Relaxed structures from a DFT study of these cases:
- MoCl5 adsorbed on a full inhibitor layer of butylphosphonic acid (bound by BuPO3H2 + OH* → PC4H10O3* + H2O; 4.5 per nm²) on hydroxylated monoclinic ZrO2(-111), with 4.5 bridging OH per nm²
- the reaction [C4H10O3P]H* + MoCl5 → [C4H10O3P]MoCl4* + HCl at a full inhibitor layer of butylphosphonic acid (bound by BuPO3H2 + OH* → PC4H10O3* + H2O; 4.5 per nm²) on hydroxylated monoclinic ZrO2(-111), with 4.5 bridging OH per nm²
- the reaction MoCl5 → MoCl4* + Cl* at a full inhibitor layer of butylphosphonic acid (bound by BuPO3H2 + OH* → PC4H10O3* + H2O; 4.5 per nm²) on hydroxylated monoclinic ZrO2(-111), with 4.5 bridging OH per nm²
- the reaction O-H* + MoCl5 → O-MoCl4* + HCl at a full inhibitor layer of butylphosphonic acid (bound by BuPO3H2 + OH* → PC4H10O3* + H2O; 4.5 per nm²) on hydroxylated monoclinic ZrO2(-111), with 4.5 bridging OH per nm²
- MoCl5 adsorbed on a full inhibitor layer of butylphosphonic acid (bound by BuPO3H2 + OH* → PC4H10O3* + H2O; 4.5 per nm²), less one molecule per cell, on hydroxylated monoclinic ZrO2(-111), with 4.5 bridging OH per nm²
- the reaction [C4H10O3P]H* + MoCl5 → [C4H10O3P]MoCl4* + HCl at a full inhibitor layer of butylphosphonic acid (bound by BuPO3H2 + OH* → PC4H10O3* + H2O; 4.5 per nm²), less one molecule per cell, on hydroxylated monoclinic ZrO2(-111), with 4.5 bridging OH per nm²
- the reaction O-H* + MoCl5 → O-MoCl4* + HCl at a full inhibitor layer of butylphosphonic acid (bound by BuPO3H2 + OH* → PC4H10O3* + H2O; 4.5 per nm²), less one molecule per cell, on hydroxylated monoclinic ZrO2(-111), with 4.5 bridging OH per nm²
- the reaction MoCl5 → MoCl4* + Cl* at a full inhibitor layer of butylphosphonic acid (bound by BuPO3H2 + OH* → PC4H10O3* + H2O; 4.5 per nm²), less one molecule per cell, on hydroxylated monoclinic ZrO2(-111), with 4.5 bridging OH per nm²

They can include metastable forms and reference structures, such as a clean host or a free molecule. Learned potentials proposed many of the starting structures, and made any amorphous part.

A slab (C20H57O88P5Zr36), relaxed in r2SCAN+rVV10 with the first 45 atoms held:
206
Lattice="11.9703 0 0 -4.9808 11.1149 0 0 0 30" pbc="T T F"
H 0.136 2.003 6.001
H 6.455 5.707 6.001
H 0.808 9.414 6
H 7.439 2.711 6.131
H 1.79 6.416 6.131
H -3.862 10.115 6.135
O -0.314 2.757 6.399
O 6.005 6.461 6.4
O 0.357 10.167 6.4
O 7.946 3.331 6.665
O 2.297 7.037 6.664
O -3.355 10.739 6.665
O 10.665 0.424 7.316
O 5.014 4.129 7.315
O -0.636 7.834 7.316
O 4.149 0.677 7.63
O 8.146 0.699 7.563
Zr 9.684 2.355 7.648
O -1.501 4.382 7.631
O 2.496 4.404 7.561
Zr 4.033 6.059 7.648
O -3.155 8.109 7.562
O 4.819 8.087 7.63
Zr -1.617 9.764 7.648
Zr 3.741 2.632 8.046
Zr -1.91 6.337 8.046
Zr 4.411 10.042 8.046
Zr 6.226 0.108 8.101
Zr 0.575 3.813 8.1
Zr 6.894 7.518 8.101
O 1.751 2.014 8.175
O 8.07 5.719 8.178
O 2.42 9.424 8.178
Zr 0.501 0.4 8.405
Zr 6.821 4.106 8.405
Zr 1.17 7.811 8.405
O 5.89 2.14 8.743
O 0.24 5.845 8.743
O 6.559 9.55 8.743
O -0.659 2.231 9.026
O 5.661 5.936 9.027
O 0.01 9.641 9.027
O 8.57 3.07 9.241
O 2.919 6.775 9.241
O -2.731 10.48 9.241
O 3.799 3.016 9.992
O -1.847 6.716 9.99
O 4.472 10.446 9.976
O 6.677 0.196 10.33
O 1.028 3.903 10.325
O 7.351 7.6 10.311
O 0.236 0.317 10.54
O 6.565 4.023 10.543
O 0.912 7.724 10.541
Zr 5.537 2.055 10.886
Zr -0.103 5.755 10.889
Zr 6.208 9.445 10.864
O 4.91 7.864 11.009
O 4.253 0.46 11.065
O -1.399 4.171 11.068
Zr 0.398 9.749 11.15
Zr -0.258 2.344 11.164
Zr 8.62 3.555 11.243
Zr 6.059 6.052 11.158
Zr 2.979 7.217 11.233
Zr -2.69 10.958 11.236
O 9.756 1.743 11.43
O 4.105 5.427 11.411
O -1.543 9.156 11.416
Zr 8.454 0.173 11.576
Zr 2.8 3.856 11.607
Zr -2.841 7.565 11.591
O 1.809 1.875 11.827
O 8.123 5.582 11.849
O 2.483 9.257 11.822
O 7.311 2.007 12.102
O 1.66 5.69 12.105
O -3.987 9.389 12.061
O 5.139 10.259 12.442
O 4.523 2.896 12.491
O -1.092 6.646 12.487
O -0.157 2.805 13.221
O 6.119 6.541 13.176
O 0.521 10.179 13.232
O 8.934 3.694 13.42
O 3.322 7.342 13.423
O -2.369 11.07 13.399
O 8.068 0.041 13.687
O 2.446 3.751 13.736
O -3.219 7.482 13.685
O 0.166 0.174 13.934
Zr 2.278 9.127 13.875
Zr 1.541 1.724 13.953
Zr 7.846 5.484 13.972
O 6.516 3.907 14.188
Zr 7.67 2.093 14.294
Zr 2.03 5.763 14.339
O 0.932 7.653 14.28
Zr -3.651 9.496 14.252
Zr 4.554 3.364 14.536
Zr -1.11 7.088 14.539
Zr 5.197 10.753 14.453
O 0.101 5.118 14.642
Zr -0.661 11.055 14.649
O 5.807 1.442 14.722
Zr -1.358 3.66 14.66
Zr 5.016 7.344 14.748
O 6.424 8.895 14.681
O 9.706 1.65 14.756
O 4.074 5.383 14.902
O -1.625 9.087 14.858
O 3.307 1.725 15.06
O -2.377 5.494 15.071
O 3.904 9.152 15.113
O 6.849 6.255 15.695
O 0.722 1.833 15.987
O -3.546 10.521 16.206
O 8.038 3.07 16.282
O 1.888 6.166 16.411
O 5.982 11.111 16.504
O -0.463 7.174 16.642
O -0.153 10.594 16.612
P 0.441 0.469 16.708
H 1.835 2.649 16.834
O 4.843 3.333 16.803
O -1.463 3.402 16.778
H -0.59 9.77 16.872
O 5.115 7.303 16.977
P 6.412 6.536 17.149
H 9.879 0.845 17.275
P 9.145 2.904 17.317
P 0.719 6.506 17.336
H 4.386 0.499 17.393
H 5.758 4.482 17.448
O 2.385 3.202 17.456
H 8.662 6.985 17.517
H 7.696 8.446 17.518
H -0.346 4.605 17.566
O 9.25 1.422 17.809
P 3.841 2.77 17.813
O 6.27 5.202 17.94
C 7.745 7.43 17.926
O 3.953 1.256 18.048
O 0.204 5.22 18.101
H 1.142 8.579 18.378
C 0.665 0.775 18.467
H 8.969 4.889 18.513
H 2.491 7.472 18.527
H 0.459 1.838 18.624
C 1.404 7.547 18.636
H 1.727 0.63 18.683
C 8.884 3.84 18.814
H 10.707 0.162 19.212
H 7.87 3.705 19.189
H 6.901 9.987 19.185
H 4.231 4.597 19.265
H -1.054 3.373 19.409
C 4.091 3.524 19.418
H -2.036 7.774 19.417
C 6.778 11.053 19.397
H 6.104 2.725 19.487
C 7.819 7.456 19.451
H -2.962 9.249 19.501
H 7.861 6.434 19.839
C 9.935 3.505 19.877
H 6.916 7.909 19.872
C -2.911 8.228 19.896
H 3.159 3.398 19.976
C 0.993 7.222 20.07
C 5.267 2.9 20.172
H -0.095 7.264 20.175
H 9.687 2.546 20.344
H 1.279 6.191 20.303
H -1.647 5.531 20.414
H 4.968 1.908 20.525
C 0.108 0.215 20.862
C -1.915 4.6 20.926
H 2.718 8.17 20.936
H 1.3 9.195 20.868
H 0.062 1.296 21.035
H 6.144 4.694 20.962
C 1.631 8.171 21.077
H -3.84 11.031 21.075
C 5.738 3.75 21.346
H 9.079 4.771 21.395
C -2.725 8.261 21.405
H 0.105 4.112 21.531
H 7.647 2.744 21.594
H 6.141 9.541 21.635
H -1.851 8.855 21.681
H 5.113 10.969 21.653
H -2.587 7.256 21.809
C 6.137 10.621 21.807
H -3.593 8.7 21.901
H 4.875 4.018 21.966
C -0.874 4.282 21.988
C 6.779 3.031 22.194
H -1.143 3.38 22.545
C 1.295 7.8 22.515
H 6.364 2.116 22.625
H -0.767 5.099 22.705
H 0.214 7.785 22.674
H 1.675 6.806 22.76
H 6.398 10.791 22.853
H 7.135 3.655 23.015
H 1.726 8.508 23.225

A slab (C20Cl5H57MoO88P5Zr36, net moment 1 μB), relaxed in r2SCAN+rVV10 with the first 45 atoms held:
212
Lattice="11.9703 0 0 -4.9808 11.1149 0 0 0 32.5" pbc="T T F"
H 0.136 2.003 6.001
H 6.455 5.707 6.001
H 0.808 9.414 6
H 7.439 2.711 6.131
H 1.79 6.416 6.131
H -3.862 10.115 6.135
O -0.314 2.757 6.399
O 6.005 6.461 6.4
O 0.357 10.167 6.4
O 7.946 3.331 6.665
O 2.297 7.037 6.664
O -3.355 10.739 6.665
O 10.665 0.424 7.316
O 5.014 4.129 7.315
O -0.636 7.834 7.316
O 4.149 0.677 7.63
O 8.146 0.699 7.563
Zr 9.684 2.355 7.648
O -1.501 4.382 7.631
O 2.496 4.404 7.561
Zr 4.033 6.059 7.648
O -3.155 8.109 7.562
O 4.819 8.087 7.63
Zr -1.617 9.764 7.648
Zr 3.741 2.632 8.046
Zr -1.91 6.337 8.046
Zr 4.411 10.042 8.046
Zr 6.226 0.108 8.101
Zr 0.575 3.813 8.1
Zr 6.894 7.518 8.101
O 1.751 2.014 8.175
O 8.07 5.719 8.178
O 2.42 9.424 8.178
Zr 0.501 0.4 8.405
Zr 6.821 4.106 8.405
Zr 1.17 7.811 8.405
O 5.89 2.14 8.743
O 0.24 5.845 8.743
O 6.559 9.55 8.743
O -0.659 2.231 9.026
O 5.661 5.936 9.027
O 0.01 9.641 9.027
O 8.57 3.07 9.241
O 2.919 6.775 9.241
O -2.731 10.48 9.241
O 3.806 3.03 9.982
O -1.85 6.716 9.99
O 4.467 10.433 9.98
O 6.68 0.195 10.321
O 1.024 3.896 10.32
O 7.351 7.6 10.315
O 0.238 0.312 10.541
O 6.568 4.028 10.544
O 0.912 7.727 10.54
Zr 5.546 2.048 10.873
Zr -0.111 5.752 10.887
Zr 6.217 9.444 10.858
O 4.248 0.463 11.031
O 4.909 7.872 11.024
O -1.401 4.163 11.067
Zr 0.4 9.746 11.144
Zr -0.265 2.337 11.161
Zr 6.057 6.053 11.163
Zr -2.681 10.948 11.235
Zr 8.617 3.549 11.25
Zr 2.97 7.247 11.251
O 9.752 1.737 11.429
O 4.105 5.444 11.428
O -1.543 9.146 11.416
Zr 8.435 0.165 11.58
Zr 2.8 3.865 11.579
Zr -2.841 7.56 11.6
O 1.819 1.866 11.822
O 8.125 5.579 11.869
O 2.453 9.276 11.863
O 7.307 2.006 12.102
O 1.661 5.689 12.082
O -3.989 9.388 12.082
O 5.159 10.281 12.434
O 4.537 2.912 12.456
O -1.115 6.614 12.487
O -0.153 2.792 13.218
O 6.146 6.558 13.185
O 0.463 10.234 13.197
O 8.939 3.673 13.435
O 3.294 7.363 13.444
O -2.333 11.053 13.404
O 8.07 0.052 13.681
O 2.448 3.743 13.704
O -3.179 7.5 13.707
Zr 1.569 1.725 13.93
O 0.193 0.191 13.978
Zr 7.861 5.491 13.995
Zr 2.216 9.155 13.974
O 6.546 3.925 14.23
O 0.882 7.607 14.16
Zr 7.682 2.083 14.323
Zr 2.04 5.758 14.293
Zr -3.631 9.502 14.279
Zr 5.206 10.743 14.408
Zr 4.567 3.355 14.472
Zr -1.099 7.077 14.543
O 5.79 1.467 14.67
Zr -1.347 3.636 14.663
O 0.118 5.099 14.663
Zr 5.012 7.348 14.73
O 6.445 8.929 14.709
Zr -0.631 11.026 14.673
O 9.727 1.624 14.769
O 4.098 5.369 14.835
O 3.322 1.716 15.032
O -1.613 9.107 14.956
O -2.356 5.467 15.074
O 3.96 9.163 15.063
O 6.967 6.368 15.745
O 0.781 1.912 16.017
Cl 1.138 9.976 16.241
O -3.562 10.568 16.242
O 1.971 6.265 16.34
O 8.025 2.956 16.358
O 11.013 0.093 16.623
O 4.926 3.31 16.704
O -0.44 7.067 16.676
P 0.557 0.579 16.779
O -1.483 3.325 16.782
H 1.956 2.727 16.89
O 5.026 7.206 16.891
H 10.333 0.616 17.174
P 6.363 6.53 17.156
H -0.367 4.425 17.323
H 5.806 4.425 17.305
P 0.776 6.351 17.288
P 9.134 2.902 17.405
O 2.541 3.141 17.581
H -1.062 8.319 17.637
O 4.006 1.125 17.697
P 4.014 2.706 17.749
O 0.368 4.912 17.767
O 6.252 5.145 17.85
H 4.886 0.75 17.903
H 7.414 8.494 17.929
O 9.288 1.456 17.998
H 8.435 7.087 18.122
O 6.604 1.182 18.292
C 7.411 7.451 18.26
H 8.796 5.005 18.418
Cl 3.909 9.666 18.379
C 0.822 0.91 18.519
H 3.341 6.372 18.605
H 1.602 8.142 18.588
Cl -1.516 9.163 18.555
H 1.891 0.735 18.671
H 0.65 1.981 18.659
C 8.902 3.991 18.809
C 1.339 7.103 18.799
Mo 7.807 0.406 19.159
H 7.958 3.742 19.301
H -1.007 4.361 19.35
H 7.021 10.169 19.339
C 4.461 3.24 19.388
H 4.391 4.331 19.393
C 2.548 6.339 19.358
C 0.014 0.127 19.55
H 10.937 0.434 19.503
H 5.516 2.991 19.533
H 2.271 5.287 19.492
H 0.499 7.12 19.499
C 6.971 7.293 19.724
C 10.084 3.89 19.786
H 10.341 2.839 19.944
H 6.792 6.232 19.925
H 6.011 7.801 19.873
H 2.551 2.911 20.329
H 3.64 1.533 20.431
C 3.597 2.627 20.488
H -2.989 7.407 20.467
Cl 1.424 10.208 20.464
H 3.277 7.965 20.566
C 3.072 6.897 20.681
C 7.996 7.799 20.732
H -3.875 8.884 20.665
C 0.558 0.398 20.949
H 4.037 6.42 20.895
H -2.237 5.616 21.018
H -3.407 11.105 21.02
H 0.66 1.481 21.085
Cl 8.394 1.492 21.084
C 9.811 4.532 21.139
H 8.845 4.191 21.525
H 1.166 7.156 21.701
H -0.083 4.512 21.752
C 4.047 3.076 21.873
H 4.04 4.171 21.917
C 2.134 6.675 21.859
H 6.451 9.888 21.879
H 5.086 2.764 22.029
H 1.957 5.608 22.021
H 10.693 0.354 22.096
C -1.058 4.202 22.137
C 6.667 10.944 22.052
H 7.633 6.297 22.248
C 7.632 7.385 22.151
H -1.018 3.124 22.321
H 6.633 7.735 22.425
H 2.553 7.086 22.78
H 2.127 2.834 22.854
H 8.337 7.787 22.88
H 3.172 1.414 22.953
C 3.164 2.507 22.974
H -4.825 11.032 23.029
H -1.213 4.702 23.094
H 3.501 2.826 23.961

A slab (C20Cl4H56MoO88P5Zr36, net moment 1 μB), relaxed in r2SCAN+rVV10 with the first 45 atoms held:
210
Lattice="11.9703 0 0 -4.9808 11.1149 0 0 0 32.5" pbc="T T F"
H 0.136 2.003 6.001
H 6.455 5.707 6.001
H 0.808 9.414 6
H 7.439 2.711 6.131
H 1.79 6.416 6.131
H -3.862 10.115 6.135
O -0.314 2.757 6.399
O 6.005 6.461 6.4
O 0.357 10.167 6.4
O 7.946 3.331 6.665
O 2.297 7.037 6.664
O -3.355 10.739 6.665
O 10.665 0.424 7.316
O 5.014 4.129 7.315
O -0.636 7.834 7.316
O 4.149 0.677 7.63
O 8.146 0.699 7.563
Zr 9.684 2.355 7.648
O -1.501 4.382 7.631
O 2.496 4.404 7.561
Zr 4.033 6.059 7.648
O -3.155 8.109 7.562
O 4.819 8.087 7.63
Zr -1.617 9.764 7.648
Zr 3.741 2.632 8.046
Zr -1.91 6.337 8.046
Zr 4.411 10.042 8.046
Zr 6.226 0.108 8.101
Zr 0.575 3.813 8.1
Zr 6.894 7.518 8.101
O 1.751 2.014 8.175
O 8.07 5.719 8.178
O 2.42 9.424 8.178
Zr 0.501 0.4 8.405
Zr 6.821 4.106 8.405
Zr 1.17 7.811 8.405
O 5.89 2.14 8.743
O 0.24 5.845 8.743
O 6.559 9.55 8.743
O -0.659 2.231 9.026
O 5.661 5.936 9.027
O 0.01 9.641 9.027
O 8.57 3.07 9.241
O 2.919 6.775 9.241
O -2.731 10.48 9.241
O 3.805 3.032 9.985
O -1.849 6.721 9.989
O 4.468 10.433 9.98
O 6.681 0.195 10.32
O 1.025 3.896 10.322
O 7.351 7.604 10.314
O 0.24 0.313 10.541
O 6.566 4.025 10.544
O 0.913 7.727 10.54
Zr 5.541 2.051 10.877
Zr -0.11 5.753 10.891
Zr 6.218 9.442 10.857
O 4.249 0.464 11.027
O 4.908 7.874 11.021
O -1.401 4.162 11.065
Zr 0.403 9.746 11.141
Zr -0.263 2.338 11.16
Zr 8.617 3.547 11.245
Zr 6.057 6.056 11.16
Zr -2.68 10.953 11.232
Zr 2.97 7.245 11.254
O 9.751 1.735 11.425
O 4.106 5.444 11.43
O -1.54 9.15 11.422
Zr 8.436 0.162 11.58
Zr 2.801 3.867 11.587
Zr -2.835 7.56 11.6
O 1.819 1.87 11.823
O 8.124 5.581 11.857
O 2.455 9.273 11.866
O 7.306 2 12.103
O 1.662 5.689 12.085
O -3.987 9.392 12.081
O 5.164 10.28 12.437
O 4.53 2.904 12.47
O -1.119 6.613 12.485
O -0.151 2.786 13.218
O 6.141 6.566 13.177
O 0.476 10.251 13.192
O 8.94 3.672 13.419
O -2.334 11.068 13.398
O 3.297 7.364 13.452
O 8.069 0.047 13.682
O 2.454 3.75 13.717
O -3.188 7.499 13.71
Zr 1.577 1.732 13.933
O 0.199 0.19 14.001
Zr 7.861 5.484 13.976
Zr 2.22 9.153 13.978
O 6.54 3.913 14.191
O 0.879 7.611 14.155
Zr 7.683 2.084 14.31
Zr 2.033 5.766 14.311
Zr -3.63 9.506 14.27
Zr 5.208 10.739 14.408
Zr 4.572 3.365 14.495
Zr -1.351 3.642 14.649
Zr -1.106 7.087 14.559
O 5.799 1.478 14.714
O 0.116 5.091 14.65
Zr 5.018 7.34 14.741
O 6.454 8.919 14.717
Zr -0.627 11.031 14.658
O 9.723 1.618 14.765
O 4.093 5.383 14.867
O -1.62 9.127 14.934
O 3.33 1.718 15.039
O -2.368 5.467 15.068
O 3.961 9.162 15.074
O 6.887 6.272 15.699
O 0.806 1.888 16.03
O 8.08 3.052 16.318
Cl 1.093 9.956 16.253
O -3.558 10.539 16.279
O 1.941 6.269 16.356
O 11.013 0.087 16.623
O -0.486 7.053 16.625
P 0.562 0.563 16.791
O -1.42 3.3 16.759
O 4.89 3.39 16.758
H 1.916 2.725 16.902
O 5.131 7.308 16.952
P 6.446 6.578 17.146
H 10.335 0.618 17.158
H -0.338 4.44 17.332
P 0.721 6.393 17.279
P 9.176 2.942 17.373
H 5.835 4.534 17.453
H 8.681 7.084 17.52
H 7.683 8.521 17.523
O 2.484 3.174 17.589
O 3.969 1.185 17.75
P 3.964 2.771 17.78
O 0.321 4.974 17.832
H 4.874 0.835 17.868
C 7.752 7.505 17.929
O 6.599 1.358 18.03
O 9.259 1.491 17.971
O 6.319 5.252 17.958
H 9.079 5.059 18.391
Cl 3.792 9.733 18.422
C 0.784 0.889 18.539
H 1.491 8.246 18.513
H 1.851 0.744 18.73
H 0.578 1.954 18.685
H 3.279 6.562 18.713
C 9.021 4.037 18.779
C 1.242 7.216 18.767
Mo 7.658 0.522 19.016
H 8.038 3.923 19.24
H -0.855 3.956 19.331
H 7.019 10.112 19.295
H 10.862 0.317 19.385
C 4.371 3.311 19.429
H 4.311 4.404 19.43
C 2.442 6.514 19.416
H 0.376 7.248 19.436
C 11.916 0.065 19.511
C 7.825 7.527 19.455
H -2.009 7.68 19.48
H -2.813 9.224 19.469
H 5.42 3.053 19.608
H 2.202 5.454 19.562
C 10.145 3.769 19.789
H 7.803 6.505 19.846
H 6.946 8.034 19.87
C -2.861 8.221 19.909
H 10.128 2.718 20.081
Cl 1.007 10.416 20.119
H 2.428 2.978 20.303
H 3.529 1.615 20.467
C 3.47 2.708 20.507
H 3.013 8.202 20.62
H -1.777 5.679 20.761
C 2.854 7.129 20.753
C 0.355 0.342 20.953
Cl 8.058 1.586 21.007
C -1.934 4.631 21.037
H 3.824 6.708 21.043
H 1.386 0.006 21.11
H 0.362 1.426 21.119
C -2.72 8.307 21.421
H 9.023 4.562 21.451
H 0.871 7.313 21.634
H 0.095 4.228 21.661
H -1.776 8.782 21.701
H 6.333 9.719 21.777
H 10.381 0.094 21.873
C 3.86 3.181 21.902
H 3.817 4.276 21.934
C 1.851 6.894 21.874
H -2.746 7.316 21.88
H -3.53 8.89 21.862
C 6.408 10.795 21.955
H 4.902 2.904 22.095
C -0.914 4.211 22.084
H 1.718 5.825 22.064
H -1.112 3.193 22.429
H 1.915 2.883 22.816
H 2.181 7.359 22.804
H 3.001 1.502 22.97
C 2.956 2.594 22.977
H -0.92 4.871 22.953
H 6.749 10.942 22.981
H 3.246 2.934 23.972

A slab (C20H57O88P5Zr36), relaxed in r2SCAN+rVV10 with the first 45 atoms held:
206
Lattice="11.9703 0 0 -4.9808 11.1149 0 0 0 30" pbc="T T F"
H 0.136 2.003 6.001
H 6.455 5.707 6.001
H 0.808 9.414 6
H 7.439 2.711 6.131
H 1.79 6.416 6.131
H -3.862 10.115 6.135
O -0.314 2.757 6.399
O 6.005 6.461 6.4
O 0.357 10.167 6.4
O 7.946 3.331 6.665
O 2.297 7.037 6.664
O -3.355 10.739 6.665
O 10.665 0.424 7.316
O 5.014 4.129 7.315
O -0.636 7.834 7.316
O 4.149 0.677 7.63
O 8.146 0.699 7.563
Zr 9.684 2.355 7.648
O -1.501 4.382 7.631
O 2.496 4.404 7.561
Zr 4.033 6.059 7.648
O -3.155 8.109 7.562
O 4.819 8.087 7.63
Zr -1.617 9.764 7.648
Zr 3.741 2.632 8.046
Zr -1.91 6.337 8.046
Zr 4.411 10.042 8.046
Zr 6.226 0.108 8.101
Zr 0.575 3.813 8.1
Zr 6.894 7.518 8.101
O 1.751 2.014 8.175
O 8.07 5.719 8.178
O 2.42 9.424 8.178
Zr 0.501 0.4 8.405
Zr 6.821 4.106 8.405
Zr 1.17 7.811 8.405
O 5.89 2.14 8.743
O 0.24 5.845 8.743
O 6.559 9.55 8.743
O -0.659 2.231 9.026
O 5.661 5.936 9.027
O 0.01 9.641 9.027
O 8.57 3.07 9.241
O 2.919 6.775 9.241
O -2.731 10.48 9.241
O 3.814 3.036 9.989
O -1.844 6.728 9.986
O 4.469 10.44 9.978
O 6.684 0.201 10.323
O 1.026 3.905 10.314
O 7.351 7.601 10.316
O 0.234 0.31 10.536
O 6.569 4.026 10.548
O 0.912 7.725 10.542
Zr 5.543 2.048 10.88
Zr -0.103 5.751 10.881
Zr 6.213 9.45 10.864
O 4.248 0.47 11.005
O -1.41 4.167 11.029
O 4.907 7.87 11.013
Zr -0.277 2.339 11.135
Zr 8.622 3.551 11.249
Zr 6.057 6.056 11.158
Zr 0.407 9.75 11.15
Zr -2.669 10.958 11.236
Zr 2.969 7.254 11.26
O 9.746 1.735 11.434
O 4.108 5.444 11.44
O -1.536 9.149 11.428
Zr 8.438 0.146 11.583
Zr 2.802 3.869 11.584
Zr -2.835 7.561 11.587
O 1.801 1.881 11.794
O 8.128 5.579 11.865
O 2.449 9.275 11.87
O 7.305 2.007 12.113
O 1.664 5.687 12.085
O -3.972 9.39 12.064
O 5.132 10.25 12.436
O 4.538 2.9 12.498
O -1.117 6.601 12.48
O -0.177 2.835 13.178
O 6.151 6.561 13.179
O 0.47 10.266 13.18
O 8.95 3.686 13.448
O -2.297 11.106 13.412
O 3.302 7.36 13.465
O 8.077 0.065 13.698
O 2.463 3.751 13.702
O -3.177 7.504 13.702
O 0.155 0.187 13.828
Zr 1.471 1.728 13.876
Zr 7.872 5.506 13.983
Zr 2.182 9.172 14.012
O 0.892 7.572 14.142
O 6.558 3.926 14.25
Zr -3.613 9.532 14.228
Zr 7.694 2.077 14.281
Zr 2.052 5.749 14.296
Zr 5.2 10.756 14.437
Zr 4.601 3.405 14.504
Zr -1.097 7.065 14.528
O 5.786 1.48 14.724
Zr -1.32 3.638 14.703
O 0.129 5.096 14.68
Zr 5.027 7.388 14.718
O 6.471 8.93 14.677
O 9.722 1.661 14.791
Zr -0.569 10.959 14.773
O 4.13 5.371 14.887
O -1.598 9.097 14.947
O 3.222 1.766 15.082
O -2.358 5.475 15.079
O 3.954 9.182 15.08
O 6.882 6.278 15.742
O 1.047 9.877 15.719
O 0.559 1.994 15.836
H 3.151 1.62 16.043
O -3.485 10.752 16.05
H 0.673 9.165 16.259
O 7.982 2.799 16.433
O 2.009 6.212 16.369
O 11.021 0.022 16.499
P 0.456 0.633 16.597
O -0.373 7.143 16.605
O 4.756 3.124 16.793
O 10.383 3.532 16.869
O 5.056 7.343 16.908
O 4.183 0.633 17.045
P 6.286 6.49 17.147
H 10.02 0.827 17.334
H 6.944 1.936 17.337
P 0.817 6.48 17.282
H 5.442 4.424 17.363
P 9.143 2.844 17.45
H -0.316 4.612 17.54
P 4.842 1.85 17.673
O 5.969 5.14 17.849
H 7.65 8.268 17.844
O 9.465 1.404 17.956
O 6.337 1.558 18.032
O 0.373 5.142 18.002
H 8.466 6.717 17.966
H 1.966 8.336 18.109
C 7.527 7.236 18.194
C 0.873 0.957 18.314
H 1.946 0.753 18.372
H 0.733 2.029 18.488
H 7.799 4.364 18.621
C 1.39 7.543 18.602
H -0.528 8.505 18.783
C 8.579 3.673 18.936
H 3.044 2.517 19.047
H 7.175 10.187 19.121
H -1.848 5.166 19.174
H 2.109 6.982 19.207
H 11.033 0.395 19.339
C 4.064 2.185 19.257
C 0.124 0.139 19.362
C 0.264 8.136 19.446
H 8.078 2.896 19.521
H -0.739 2.968 19.602
H 4.777 4.182 19.651
C 7.227 7.174 19.692
H 1.161 10.067 19.698
H 3.985 1.221 19.772
C 9.633 4.393 19.775
H 6.301 7.719 19.91
H 7.039 6.133 19.977
C 4.773 3.206 20.142
H -0.189 7.35 20.062
H -2.657 7.299 20.193
H 5.822 2.917 20.267
C 0.734 9.283 20.332
C -1.279 3.492 20.395
H -3.515 8.807 20.377
C 8.368 7.728 20.539
H -1.233 10.154 20.513
H 9.108 4.919 20.58
H 0.254 4.994 20.638
C 0.667 0.382 20.766
H -3.296 11.098 20.843
H 0.753 1.461 20.938
H 10.2 2.715 20.992
H 1.541 8.94 20.989
C -0.409 9.848 21.163
C -0.299 4.281 21.252
H 3.069 3.615 21.391
C 4.122 3.339 21.514
H 6.607 9.814 21.635
H 0.427 3.629 21.744
H -0.099 10.718 21.747
H 10.764 0.239 21.841
C 6.766 10.876 21.833
H 4.791 5.361 21.917
H -0.802 9.099 21.856
H 4.125 2.364 22.015
H -0.823 4.839 22.033
C 8.184 7.431 22.021
H 8.231 6.355 22.211
C 4.833 4.372 22.379
H 7.215 7.781 22.382
H 5.889 4.115 22.505
H -3.014 7.91 22.627
H -4.774 10.969 22.831
H 4.389 4.448 23.373
